Relaxed structures from a DFT study of P substituting for Ti at the (131) twin boundary in C54 TiSi2

They can include metastable forms and reference structures, such as a clean host or a free molecule. Learned potentials proposed many of the starting structures, and made any amorphous part.

A periodic cell (PSi96Ti47), relaxed in r2SCAN with the first 24 atoms held:
144
Lattice="6.2638 7.4844 0 -3.5063 7.4844 0 0 0 27.4326" pbc="T T T"
Ti 1.402 2.964 0.413
Si 0.336 5.353 0.404
Si -0.906 8.06 0.448
Si 3.979 8.061 0.448
Ti 2.78 10.448 0.413
Si 1.715 12.837 0.404
Si 0.205 0.773 0.925
Si 1.583 8.257 0.925
Ti -2.142 5.871 0.962
Ti 2.743 5.87 0.962
Si -1.057 3.393 1.124
Si 0.322 10.877 1.124
Si 1.327 4.375 25.55
Ti 0.109 6.912 25.626
Ti 4.994 6.912 25.626
Si 2.706 11.86 25.55
Si -0.995 9.371 25.68
Si 3.89 9.371 25.68
Si -2.344 6.435 25.895
Si 2.541 6.435 25.895
Si 0.037 1.687 26.008
Si 1.417 9.171 26.008
Ti -1.098 4.062 26.09
Ti 0.281 11.545 26.09
Ti 0.244 6.976 2.623
Ti 5.13 6.974 2.623
Si 1.445 4.506 2.733
Si -0.929 9.434 2.669
Si 3.956 9.432 2.666
Si 2.824 11.988 2.729
Ti 0.143 2.379 3.231
Si -1.004 4.833 3.228
Si 3.881 4.833 3.228
Ti 1.522 9.862 3.231
Si -2.204 7.37 3.295
Si 2.681 7.37 3.293
Ti 2.591 3.524 4.988
Si 1.413 6 4.965
Si 0.261 8.529 5.01
Si 5.147 8.526 5.008
Ti 3.97 11.004 4.986
Si 2.792 13.48 4.96
Ti -1.031 6.393 5.535
Ti 3.856 6.389 5.534
Si -2.184 8.865 5.506
Si 2.7 8.859 5.505
Si 0.148 3.91 5.568
Si 1.527 11.39 5.567
Si -1.125 2.506 7.211
Ti -3.457 7.515 7.25
Si 0.249 9.995 7.219
Si -2.298 5.044 7.289
Si 2.586 5.053 7.292
Ti 1.423 7.527 7.266
Ti 1.315 2.913 7.837
Si 0.143 5.398 7.795
Ti 2.689 10.387 7.827
Si 1.521 12.874 7.794
Si -1.019 7.923 7.87
Si 3.868 7.911 7.859
Si 0.037 1.546 9.549
Ti -1.131 4.038 9.514
Si -2.29 6.515 9.505
Si 2.586 6.535 9.522
Ti 0.241 11.53 9.529
Si 1.414 9.054 9.6
Si 3.851 9.387 10.043
Si 1.306 4.439 10.119
Ti 5.034 6.9 10.138
Si -1.024 9.39 10.092
Si 2.69 11.915 10.113
Ti 0.141 6.919 10.155
Si 0.038 3.09 11.812
Si 1.382 10.574 11.809
Si -1.138 5.549 11.876
Ti -2.232 8.046 11.875
Ti 2.619 8.101 11.887
Si 3.735 5.632 11.95
Si 5.085 8.521 12.182
Si 1.312 5.846 12.283
Si 2.71 13.3 12.285
Ti 2.455 3.454 12.372
Ti 3.83 10.918 12.364
Si 0.183 8.594 12.595
Si 1.058 2.084 14.077
Ti -0.048 4.476 14.103
Si -1.231 6.869 14.07
Si 3.636 6.946 14.127
Si 2.3 9.615 14.082
Ti 1.348 12.053 14.104
Si 2.532 14.228 14.639
Si 1.307 6.431 14.743
Ti 4.863 9.128 14.655
Si 3.788 11.557 14.83
Si 2.472 4.034 14.866
P 0.116 8.471 15.155
Si -1.201 5.483 16.348
Ti -2.302 7.97 16.316
Ti 2.437 7.991 16.332
Si 1.255 10.514 16.264
Si -0.088 2.96 16.412
Si 3.683 5.562 16.386
Si 3.72 10.142 16.919
Ti 2.612 12.608 16.943
Ti 1.239 5.063 16.987
Si 4.956 7.622 16.989
Si -1.173 10.162 17.008
Si 0.085 7.399 17.265
Si -0.028 1.481 18.679
Ti -1.219 3.944 18.699
Si -2.389 6.432 18.726
Si 1.353 9.011 18.654
Ti 0.168 11.459 18.696
Si 2.496 6.448 18.751
Si 4.946 6.123 19.206
Ti 3.791 8.595 19.237
Si 1.233 3.563 19.306
Si 0.054 6.042 19.32
Ti -1.086 8.577 19.254
Si 2.606 11.076 19.27
Si 2.503 4.98 20.937
Si 3.89 12.464 20.932
Ti 6.218 7.446 20.979
Ti 1.331 7.455 20.985
Si 0.167 9.928 21.016
Si 5.053 9.917 21.012
Si 1.236 2.087 21.525
Si 2.616 9.589 21.503
Ti 1.445 12.072 21.538
Ti 0.067 4.568 21.572
Si -1.11 7.058 21.598
Si 3.774 7.068 21.579
Ti 2.504 3.453 23.243
Si 0.159 8.461 23.248
Si 5.045 8.457 23.243
Ti 3.884 10.937 23.238
Si 1.354 5.944 23.281
Si 2.731 13.424 23.275
Si 0.058 3.064 23.845
Si -1.082 5.58 23.78
Si 3.805 5.584 23.772
Si 1.438 10.555 23.835
Ti -2.278 8.08 23.868
Ti 2.608 8.083 23.864

A periodic cell (PSi96Ti47), relaxed in r2SCAN with the first 24 atoms held:
144
Lattice="6.2638 7.4844 0 -3.5063 7.4844 0 0 0 27.4326" pbc="T T T"
Ti 1.402 2.964 0.413
Si 0.336 5.353 0.404
Si -0.906 8.06 0.448
Si 3.979 8.061 0.448
Ti 2.78 10.448 0.413
Si 1.715 12.837 0.404
Si 0.205 0.773 0.925
Si 1.583 8.257 0.925
Ti -2.142 5.871 0.962
Ti 2.743 5.87 0.962
Si -1.057 3.393 1.124
Si 0.322 10.877 1.124
Si 1.327 4.375 25.55
Ti 0.109 6.912 25.626
Ti 4.994 6.912 25.626
Si 2.706 11.86 25.55
Si -0.995 9.371 25.68
Si 3.89 9.371 25.68
Si -2.344 6.435 25.895
Si 2.541 6.435 25.895
Si 0.037 1.687 26.008
Si 1.417 9.171 26.008
Ti -1.098 4.062 26.09
Ti 0.281 11.545 26.09
Ti 0.243 6.972 2.625
Ti 5.128 6.967 2.619
Si 1.444 4.499 2.731
Si -0.93 9.43 2.666
Si 3.954 9.424 2.655
Si 2.822 11.977 2.721
Ti 0.14 2.373 3.233
Si -1.007 4.83 3.224
Si 3.878 4.826 3.228
Ti 1.519 9.853 3.234
Si -2.205 7.366 3.291
Si 2.681 7.364 3.294
Si 2.791 13.466 4.944
Ti 2.589 3.516 4.993
Si 1.413 5.996 4.965
Si 0.256 8.523 5.021
Si 5.142 8.507 4.995
Ti 3.968 10.986 4.967
Ti -1.032 6.381 5.533
Ti 3.856 6.373 5.535
Si 2.692 8.841 5.5
Si -2.19 8.854 5.501
Si 0.148 3.902 5.557
Si 1.529 11.378 5.56
Si -1.135 2.492 7.165
Si -2.302 4.986 7.226
Ti -3.462 7.486 7.24
Si 0.245 9.989 7.221
Si 2.586 5.05 7.307
Ti 1.415 7.52 7.279
Ti 1.311 2.91 7.845
Si 0.138 5.383 7.776
Si 3.862 7.897 7.849
Ti 2.685 10.361 7.831
Si 1.511 12.834 7.785
Si -1.027 7.945 7.912
Si -2.301 6.344 9.309
Si -0.114 1.564 9.376
Ti -1.136 4.025 9.512
Si 2.592 6.529 9.539
Ti 0.235 11.506 9.54
Si 1.377 9.043 9.596
Si 1.316 4.445 10.113
Ti 0.132 6.887 10.14
Ti 5.042 6.876 10.149
Si 3.804 9.373 10.093
Si 2.667 11.854 10.143
Si -1.092 9.37 10.193
P -2.688 7.694 11.332
Si 0.048 3.239 11.818
Ti 2.624 8.078 11.942
Si 1.404 10.501 11.884
Si -1.087 5.572 11.984
Si 3.75 5.616 11.997
Si 0.001 8.471 12.204
Si 1.352 5.822 12.307
Si 5.156 8.601 12.286
Si 2.708 13.178 12.335
Ti 2.478 3.464 12.402
Ti 3.857 10.899 12.369
Si 1.033 2.105 14.058
Ti -0.015 4.552 14.145
Si 2.448 9.595 14.145
Ti 1.35 11.996 14.149
Si -1.177 6.936 14.177
Si 3.657 6.92 14.194
Si 2.555 14.196 14.638
Si 1.207 6.715 14.677
Ti 0.034 9.123 14.674
Ti 4.908 9.091 14.729
Si 2.428 4.109 14.865
Si 3.821 11.546 14.851
Ti -2.366 8.013 16.314
Si -0.045 3.003 16.433
Si 3.688 5.538 16.411
Si -1.186 5.561 16.36
Ti 2.521 8.002 16.379
Si 1.325 10.473 16.467
Si -1.113 10.144 16.947
Ti 2.627 12.612 16.939
Ti 1.241 5.121 16.981
Si 0.08 7.613 17.022
Si 4.972 7.609 17.026
Si 3.777 10.142 16.962
Si -0.029 1.505 18.683
Ti -1.204 3.984 18.706
Si -2.384 6.466 18.72
Si 2.502 6.458 18.747
Si 1.349 8.985 18.691
Ti 0.167 11.457 18.716
Si 0.062 6.129 19.232
Si 4.952 6.118 19.227
Si 1.233 3.591 19.294
Ti -1.093 8.6 19.261
Ti 3.795 8.596 19.26
Si 2.616 11.079 19.287
Si 2.508 4.993 20.938
Si 3.889 12.481 20.932
Ti 1.33 7.465 20.993
Ti 6.215 7.465 20.983
Si 0.169 9.938 21.021
Si 5.055 9.94 21.016
Si 1.238 2.109 21.519
Si 2.616 9.594 21.516
Ti 0.068 4.596 21.551
Si -1.111 7.073 21.585
Si 3.776 7.073 21.585
Ti 1.449 12.079 21.551
Ti 2.506 3.461 23.249
Si 5.044 8.466 23.248
Ti 3.885 10.948 23.243
Si 1.354 5.948 23.281
Si 0.159 8.465 23.252
Si 2.733 13.435 23.277
Si 0.059 3.074 23.838
Si -1.079 5.591 23.774
Si 3.807 5.59 23.774
Si 1.44 10.558 23.837
Ti -2.278 8.088 23.868
Ti 2.608 8.087 23.868

A periodic cell (PSi96Ti47), relaxed in r2SCAN with the first 24 atoms held:
144
Lattice="6.2638 7.4844 0 -3.5063 7.4844 0 0 0 27.4326" pbc="T T T"
Ti 1.402 2.964 0.413
Si 0.336 5.353 0.404
Si -0.906 8.06 0.448
Si 3.979 8.061 0.448
Ti 2.78 10.448 0.413
Si 1.715 12.837 0.404
Si 0.205 0.773 0.925
Si 1.583 8.257 0.925
Ti -2.142 5.871 0.962
Ti 2.743 5.87 0.962
Si -1.057 3.393 1.124
Si 0.322 10.877 1.124
Si 1.327 4.375 25.55
Ti 0.109 6.912 25.626
Ti 4.994 6.912 25.626
Si 2.706 11.86 25.55
Si -0.995 9.371 25.68
Si 3.89 9.371 25.68
Si -2.344 6.435 25.895
Si 2.541 6.435 25.895
Si 0.037 1.687 26.008
Si 1.417 9.171 26.008
Ti -1.098 4.062 26.09
Ti 0.281 11.545 26.09
Ti 0.246 6.966 2.626
Ti 5.131 6.966 2.623
Si 1.447 4.493 2.733
Si -0.927 9.424 2.665
Si 3.957 9.423 2.665
Si 2.824 11.978 2.729
Ti 0.143 2.365 3.231
Si -1.004 4.82 3.227
Si 3.88 4.824 3.233
Ti 1.522 9.851 3.237
Si -2.202 7.356 3.293
Si 2.684 7.359 3.298
Ti 2.595 3.501 4.993
Si 1.419 5.973 4.962
Si 0.263 8.501 5.005
Si 5.149 8.506 5.01
Ti 3.973 10.987 4.991
Si 2.793 13.461 4.964
Ti -1.028 6.364 5.53
Ti 3.856 6.367 5.55
Si -2.184 8.835 5.504
Si 2.699 8.839 5.508
Si 0.152 3.884 5.562
Si 1.534 11.372 5.572
Si -1.127 2.483 7.21
Si 0.258 9.968 7.219
Si -2.294 5.022 7.289
Si 2.595 5.007 7.3
Ti -3.458 7.489 7.264
Ti 1.435 7.486 7.266
Ti 1.315 2.864 7.826
Si 0.15 5.343 7.785
Ti 2.692 10.366 7.839
Si 1.519 12.839 7.819
Si -1.013 7.9 7.859
Si 3.875 7.897 7.865
Ti -1.126 4.028 9.546
Si -2.284 6.513 9.514
Si 2.622 6.477 9.524
Si 0.029 1.547 9.571
Si 1.382 9.003 9.572
Ti 0.251 11.463 9.592
Si 1.288 4.402 10.048
Si -1.068 9.281 10.025
Si 3.835 9.368 10.039
Ti 0.157 6.831 10.091
Ti 5.051 6.901 10.14
Si 2.712 11.928 10.124
Si 1.623 10.412 11.713
Si 0.199 3.156 11.924
Ti 2.625 8.068 11.916
Si -1.131 5.629 11.954
Si 3.812 5.855 12.033
Ti -2.28 8.065 11.967
Si 5.094 8.629 12.117
Si 0.182 8.265 12.187
Si 1.286 5.818 12.29
P -0.326 11.226 12.339
Si 2.744 13.294 12.283
Ti 3.91 10.94 12.374
Si 1.089 2.262 14.062
Ti 1.369 12.04 14.122
Ti -0.047 4.579 14.158
Si -1.189 6.942 14.191
Si 3.667 6.963 14.228
Si 2.483 9.638 14.151
Ti 0.028 9.199 14.553
Si 2.572 14.265 14.588
Si 1.185 6.721 14.686
Ti 4.939 9.139 14.659
Si 2.392 4.146 14.848
Si 3.824 11.618 14.837
Ti -2.376 8.026 16.337
Si -0.054 3.018 16.436
Si -1.199 5.573 16.397
Si 3.673 5.568 16.413
Ti 2.514 8.022 16.354
Si 1.314 10.486 16.435
Si -1.12 10.157 16.949
Si 3.769 10.168 16.938
Ti 2.609 12.628 16.936
Ti 1.23 5.145 16.99
Si 0.073 7.638 17.011
Si 4.964 7.635 17.008
Si -0.036 1.521 18.68
Ti -1.214 3.996 18.702
Si -2.396 6.475 18.726
Si 2.501 6.478 18.742
Si 1.346 9.007 18.677
Ti 0.167 11.476 18.701
Si 0.058 6.146 19.215
Si 4.943 6.141 19.222
Ti -1.1 8.616 19.24
Ti 3.79 8.615 19.249
Si 1.229 3.606 19.287
Si 2.608 11.092 19.282
Si 2.504 5.004 20.932
Si 3.886 12.492 20.93
Ti 1.328 7.478 20.985
Ti 6.212 7.474 20.983
Si 0.162 9.951 21.01
Si 5.051 9.95 21.014
Si 1.232 2.118 21.515
Ti 0.066 4.607 21.546
Si 2.612 9.607 21.511
Ti 1.445 12.09 21.543
Si -1.113 7.086 21.577
Si 3.772 7.084 21.58
Ti 2.504 3.467 23.243
Si 0.157 8.472 23.246
Si 5.042 8.473 23.245
Ti 3.883 10.953 23.242
Si 1.352 5.955 23.276
Si 2.73 13.438 23.276
Si 0.058 3.079 23.837
Si -1.081 5.596 23.771
Si 3.805 5.596 23.771
Si 1.437 10.563 23.835
Ti -2.28 8.092 23.866
Ti 2.605 8.092 23.865

A periodic cell (PSi96Ti47), relaxed in r2SCAN with the first 24 atoms held:
144
Lattice="6.2638 7.4844 0 -3.5063 7.4844 0 0 0 27.4326" pbc="T T T"
Ti 1.402 2.964 0.413
Si 0.336 5.353 0.404
Si -0.906 8.06 0.448
Si 3.979 8.061 0.448
Ti 2.78 10.448 0.413
Si 1.715 12.837 0.404
Si 0.205 0.773 0.925
Si 1.583 8.257 0.925
Ti -2.142 5.871 0.962
Ti 2.743 5.87 0.962
Si -1.057 3.393 1.124
Si 0.322 10.877 1.124
Si 1.327 4.375 25.55
Ti 0.109 6.912 25.626
Ti 4.994 6.912 25.626
Si 2.706 11.86 25.55
Si -0.995 9.371 25.68
Si 3.89 9.371 25.68
Si -2.344 6.435 25.895
Si 2.541 6.435 25.895
Si 0.037 1.687 26.008
Si 1.417 9.171 26.008
Ti -1.098 4.062 26.09
Ti 0.281 11.545 26.09
Ti 0.247 6.975 2.622
Ti 5.133 6.975 2.621
Si 1.449 4.503 2.729
Si -0.925 9.434 2.665
Si 3.959 9.433 2.665
Si 2.828 11.988 2.729
Ti 0.147 2.378 3.227
Si -1 4.834 3.224
Si 3.885 4.834 3.225
Ti 1.526 9.863 3.228
Si -2.2 7.371 3.29
Si 2.685 7.371 3.289
Ti 2.599 3.524 4.984
Si 1.423 6 4.961
Si 0.268 8.528 5.006
Si 5.153 8.528 5.006
Ti 3.978 11.009 4.985
Si 2.8 13.484 4.96
Ti -1.022 6.391 5.525
Ti 3.864 6.391 5.527
Si -2.178 8.862 5.496
Si 2.707 8.863 5.497
Si 0.157 3.91 5.559
Si 1.536 11.395 5.561
Si -1.118 2.51 7.201
Si 0.261 9.994 7.204
Si -2.285 5.052 7.285
Si 2.6 5.051 7.287
Ti -3.447 7.525 7.256
Ti 1.438 7.524 7.256
Ti 1.321 2.91 7.819
Si 0.152 5.396 7.783
Ti 2.702 10.396 7.817
Si 1.534 12.88 7.789
Si -1.007 7.916 7.851
Si 3.879 7.918 7.853
Si 0.034 1.56 9.543
Ti -1.118 4.05 9.517
Si -2.275 6.533 9.52
Si 2.611 6.531 9.517
Si 1.418 9.042 9.539
Ti 0.265 11.534 9.517
Si -1.03 9.399 10.042
Si 3.848 9.409 10.046
Si 1.332 4.437 10.093
Ti 0.164 6.909 10.131
Ti 5.046 6.908 10.137
Si 2.711 11.934 10.123
Si 0.058 3.14 11.808
Si 1.444 10.622 11.81
Si -1.126 5.634 11.947
Ti -2.211 8.09 11.906
Ti 2.668 8.073 11.889
Si 3.764 5.624 11.95
Si 0.241 8.569 12.183
Si 5.108 8.556 12.169
Ti 2.495 3.458 12.325
Si 1.345 5.825 12.262
Si 2.715 13.316 12.312
Ti 3.861 10.937 12.376
Si 0.996 2.184 13.996
Ti -0.044 4.553 14.107
Si -1.28 6.89 14.086
Si 3.709 6.901 14.148
Si 2.389 9.618 14.094
Ti 1.354 12.023 14.123
Si 1.18 6.748 14.598
Ti -0.023 9.1 14.696
Ti 4.86 9.109 14.669
Si 2.42 4.101 14.796
Si 3.782 11.555 14.843
Si 2.622 14.251 14.817
Ti 2.559 7.996 16.317
Si -0.173 3.042 16.437
Si -1.214 5.429 16.386
Si 3.684 5.568 16.364
P -1.686 8.212 16.445
Si 1.327 10.465 16.431
Ti 1.222 5.092 16.95
Si 5.069 7.638 16.943
Si -1.081 10.319 16.925
Si 3.737 10.13 16.976
Ti 2.587 12.566 16.977
Si 0.281 7.47 17.126
Ti -1.224 3.965 18.721
Si 2.507 6.444 18.726
Si 1.351 9.018 18.696
Ti 0.179 11.475 18.714
Si -0.08 1.49 18.758
Si -2.429 6.383 18.829
Si 0.047 6.102 19.247
Si 4.933 6.144 19.217
Ti -1.105 8.57 19.211
Si 1.234 3.567 19.289
Ti 3.775 8.591 19.256
Si 2.607 11.082 19.31
Si 2.504 4.99 20.932
Ti 6.205 7.443 21.006
Ti 1.327 7.458 20.978
Si 0.156 9.921 21.007
Si 5.046 9.919 21.023
Si 3.881 12.476 20.953
Si 1.23 2.091 21.517
Si 2.607 9.584 21.527
Ti 0.068 4.577 21.557
Si -1.112 7.068 21.588
Si 3.766 7.061 21.592
Ti 1.437 12.066 21.556
Ti 2.501 3.454 23.237
Si 0.158 8.461 23.249
Si 1.348 5.945 23.278
Si 5.039 8.456 23.257
Ti 3.881 10.937 23.253
Si 2.727 13.423 23.288
Si 0.059 3.066 23.842
Si -1.081 5.582 23.781
Si 3.802 5.585 23.777
Si 1.433 10.554 23.842
Ti -2.28 8.081 23.866
Ti 2.603 8.082 23.867

A periodic cell (PSi96Ti47), relaxed in r2SCAN with the first 24 atoms held:
144
Lattice="6.2638 7.4844 0 -3.5063 7.4844 0 0 0 27.4326" pbc="T T T"
Ti 1.402 2.964 0.413
Si 0.336 5.353 0.404
Si -0.906 8.06 0.448
Si 3.979 8.061 0.448
Ti 2.78 10.448 0.413
Si 1.715 12.837 0.404
Si 0.205 0.773 0.925
Si 1.583 8.257 0.925
Ti -2.142 5.871 0.962
Ti 2.743 5.87 0.962
Si -1.057 3.393 1.124
Si 0.322 10.877 1.124
Si 1.327 4.375 25.55
Ti 0.109 6.912 25.626
Ti 4.994 6.912 25.626
Si 2.706 11.86 25.55
Si -0.995 9.371 25.68
Si 3.89 9.371 25.68
Si -2.344 6.435 25.895
Si 2.541 6.435 25.895
Si 0.037 1.687 26.008
Si 1.417 9.171 26.008
Ti -1.098 4.062 26.09
Ti 0.281 11.545 26.09
Ti 0.277 6.982 2.626
Ti 5.162 6.981 2.623
Si 1.475 4.51 2.733
Si -0.9 9.438 2.668
Si 3.986 9.438 2.667
Si 2.855 11.993 2.732
Ti 0.176 2.388 3.216
Si -0.967 4.845 3.213
Si 3.918 4.844 3.21
Ti 1.555 9.871 3.213
Si -2.169 7.379 3.277
Si 2.716 7.379 3.276
Si 1.481 6.015 4.95
Ti 2.656 3.542 4.977
Si 0.328 8.542 4.995
Si 5.213 8.539 4.998
Ti 4.037 11.024 4.98
Si 2.861 13.5 4.952
Si 0.218 3.933 5.545
Ti -0.96 6.414 5.515
Ti 3.924 6.41 5.509
Si -2.113 8.887 5.486
Si 2.77 8.883 5.475
Si 1.595 11.412 5.539
Si -1.02 2.537 7.193
Ti -3.357 7.545 7.236
Ti 1.524 7.552 7.23
Si 0.352 10.023 7.2
Si -2.197 5.079 7.279
Si 2.687 5.082 7.272
Ti 1.419 2.947 7.802
Si 0.248 5.431 7.768
Si -0.916 7.947 7.828
Si 3.97 7.94 7.816
Ti 2.801 10.418 7.775
Si 1.622 12.908 7.755
Si 0.169 1.591 9.526
Ti -1.004 4.085 9.49
Si -2.165 6.571 9.495
Si 2.701 6.567 9.471
Si 1.538 9.097 9.53
Ti 0.373 11.574 9.503
Si 3.999 9.446 9.997
Si -0.896 9.461 10.034
Si 1.441 4.49 10.114
Si 2.829 11.97 10.061
Ti 5.154 6.949 10.153
Ti 0.269 6.963 10.165
Si 1.578 10.56 11.634
Si 0.161 3.159 11.741
Si 3.767 5.629 11.77
Ti -2.04 8.103 11.785
Ti 2.816 8.104 11.765
Si -1.047 5.617 11.901
Si 0.4 8.601 12.349
Si 5.295 8.583 12.255
Ti 3.969 10.917 12.326
Si 2.839 13.349 12.309
Ti 2.59 3.469 12.447
Si 1.396 5.899 12.37
Si 0.869 1.956 13.997
Si 2.205 9.571 13.969
Ti -0.114 4.471 14.1
P 4.05 4.969 14.103
Si -1.364 6.871 14.113
Si 3.241 7.101 14.113
Si 2.422 14.062 14.596
Ti 4.715 9.039 14.71
Si 0.963 6.633 14.838
Ti -0.181 9.014 14.8
Si 3.651 11.577 14.794
Si 2.207 3.905 14.983
Ti -2.501 7.94 16.326
Si -0.191 2.936 16.419
Si -1.308 5.479 16.352
Ti 2.375 7.964 16.412
Si 1.197 10.358 16.544
Si 3.512 5.511 16.57
Si 3.635 10.123 16.901
Ti 1.111 5.061 17.003
Si 4.842 7.554 16.989
Si -1.237 10.062 17.03
Ti 2.5 12.545 16.957
Si -0.066 7.545 17.078
Si -0.127 1.464 18.672
Ti -1.315 3.93 18.686
Si -2.489 6.411 18.716
Si 1.241 8.948 18.698
Ti 0.07 11.41 18.739
Si 2.389 6.412 18.787
Si 4.856 6.085 19.238
Si 1.127 3.541 19.328
Si -0.044 6.072 19.266
Ti -1.203 8.535 19.306
Ti 3.7 8.555 19.269
Si 2.52 11.033 19.292
Si 3.821 12.445 20.932
Si 2.436 4.962 20.952
Ti 1.261 7.427 21.005
Ti 6.15 7.434 20.978
Si 0.103 9.897 21.032
Si 4.985 9.907 21.009
Si 1.172 2.082 21.544
Si 2.556 9.562 21.533
Ti 0 4.561 21.573
Si -1.179 7.037 21.613
Si 3.715 7.044 21.603
Ti 1.383 12.048 21.558
Ti 3.851 10.929 23.245
Ti 2.472 3.443 23.255
Si 1.316 5.926 23.291
Si 0.124 8.446 23.26
Si 5.011 8.448 23.252
Si 2.696 13.414 23.277
Si 0.027 3.059 23.849
Si -1.11 5.577 23.788
Si 3.777 5.578 23.78
Si 1.41 10.547 23.844
Ti -2.311 8.073 23.879
Ti 2.577 8.074 23.874

A periodic cell (PSi96Ti47), relaxed in r2SCAN with the first 24 atoms held:
144
Lattice="6.2638 7.4844 0 -3.5063 7.4844 0 0 0 27.4326" pbc="T T T"
Ti 1.402 2.964 0.413
Si 0.336 5.353 0.404
Si -0.906 8.06 0.448
Si 3.979 8.061 0.448
Ti 2.78 10.448 0.413
Si 1.715 12.837 0.404
Si 0.205 0.773 0.925
Si 1.583 8.257 0.925
Ti -2.142 5.871 0.962
Ti 2.743 5.87 0.962
Si -1.057 3.393 1.124
Si 0.322 10.877 1.124
Si 1.327 4.375 25.55
Ti 0.109 6.912 25.626
Ti 4.994 6.912 25.626
Si 2.706 11.86 25.55
Si -0.995 9.371 25.68
Si 3.89 9.371 25.68
Si -2.344 6.435 25.895
Si 2.541 6.435 25.895
Si 0.037 1.687 26.008
Si 1.417 9.171 26.008
Ti -1.098 4.062 26.09
Ti 0.281 11.545 26.09
Ti 0.244 6.974 2.62
Ti 5.129 6.971 2.623
Si 1.445 4.502 2.728
Si -0.932 9.43 2.66
Si 3.957 9.428 2.663
Si 2.822 11.983 2.722
Ti 0.14 2.379 3.235
Si -1.007 4.836 3.225
Si 3.879 4.828 3.222
Ti 1.52 9.855 3.222
Si -2.203 7.368 3.293
Si 2.68 7.366 3.287
Ti 2.583 3.509 4.977
Si 1.409 5.992 4.952
Si 0.26 8.518 4.997
Si 5.141 8.524 5.011
Ti 3.971 11.001 4.971
Si 2.794 13.472 4.952
Ti 3.851 6.377 5.525
Si -2.188 8.858 5.511
Si 2.703 8.855 5.495
Si 1.525 11.378 5.546
Si 0.144 3.908 5.564
Ti -1.035 6.39 5.551
Si -1.133 2.537 7.202
Ti -3.455 7.514 7.241
Si 0.227 9.966 7.189
Si 2.564 5.022 7.283
Si -2.305 5.063 7.324
Ti 1.441 7.512 7.26
Si 1.519 12.795 7.644
Si 0.127 5.39 7.806
Si 3.88 7.972 7.817
Ti 2.675 10.392 7.819
Ti 1.283 2.885 7.861
Si -1.016 7.904 7.898
Si 2.458 6.46 9.397
Ti -1.148 4.064 9.547
Ti 0.23 11.49 9.51
Si -0.044 1.371 9.561
Si -2.374 6.587 9.569
Si 1.378 9.011 9.559
Si 3.807 9.438 10.043
Si -1.09 9.365 10.063
Si 2.694 11.786 10.137
Si 1.294 4.369 10.162
Ti 0.123 6.869 10.165
P 4.523 6.275 10.295
Ti 2.653 8.038 11.901
Si 1.407 10.566 11.876
Si 0.02 3.097 11.951
Si -1.132 5.598 11.994
Ti -2.222 8.084 11.987
Si 5.104 8.485 11.979
Si 3.677 5.558 12.237
Si 0.223 8.504 12.187
Si 1.303 5.777 12.303
Ti 2.454 3.386 12.396
Ti 3.832 10.938 12.391
Si 2.771 13.344 12.419
Si 2.455 9.573 14.127
Si 1.079 2.123 14.175
Ti -0.001 4.527 14.172
Si -1.214 6.907 14.203
Si 3.68 6.962 14.226
Ti 1.392 12.002 14.165
Ti 4.942 9.121 14.637
Si 1.191 6.703 14.683
Ti 0.044 9.095 14.689
Si 2.556 14.189 14.741
Si 2.461 4.083 14.865
Si 3.835 11.568 14.868
Si -1.184 5.54 16.406
Si 3.704 5.54 16.412
Ti -2.353 7.998 16.382
Ti 2.525 7.993 16.378
Si -0.051 2.98 16.464
Si 1.33 10.455 16.474
Ti 1.253 5.111 16.967
Si 0.09 7.602 17.029
Si 4.974 7.616 17.036
Si -1.106 10.14 16.963
Si 3.785 10.134 16.951
Ti 2.63 12.59 16.974
Si -0.025 1.498 18.701
Ti -1.204 3.966 18.719
Si -2.38 6.451 18.744
Si 2.503 6.452 18.746
Si 1.351 8.979 18.699
Ti 0.176 11.455 18.718
Si 0.066 6.113 19.238
Si 4.951 6.116 19.237
Si 1.239 3.586 19.297
Ti -1.089 8.589 19.266
Ti 3.796 8.591 19.265
Si 2.617 11.07 19.295
Si 2.512 4.988 20.942
Si 3.89 12.471 20.941
Ti 1.333 7.458 20.994
Ti 6.218 7.459 20.993
Si 0.171 9.933 21.023
Si 5.054 9.933 21.026
Si 1.238 2.104 21.523
Si 2.617 9.587 21.526
Ti 0.071 4.589 21.556
Si -1.108 7.066 21.59
Si 3.777 7.066 21.591
Ti 1.45 12.074 21.556
Ti 2.507 3.458 23.249
Si 1.355 5.946 23.284
Si 0.16 8.462 23.252
Si 5.045 8.462 23.253
Ti 3.886 10.942 23.25
Si 2.734 13.431 23.282
Si 0.061 3.071 23.84
Si -1.077 5.587 23.777
Si 3.807 5.587 23.776
Si 1.439 10.555 23.84
Ti -2.277 8.085 23.871
Ti 2.608 8.085 23.87
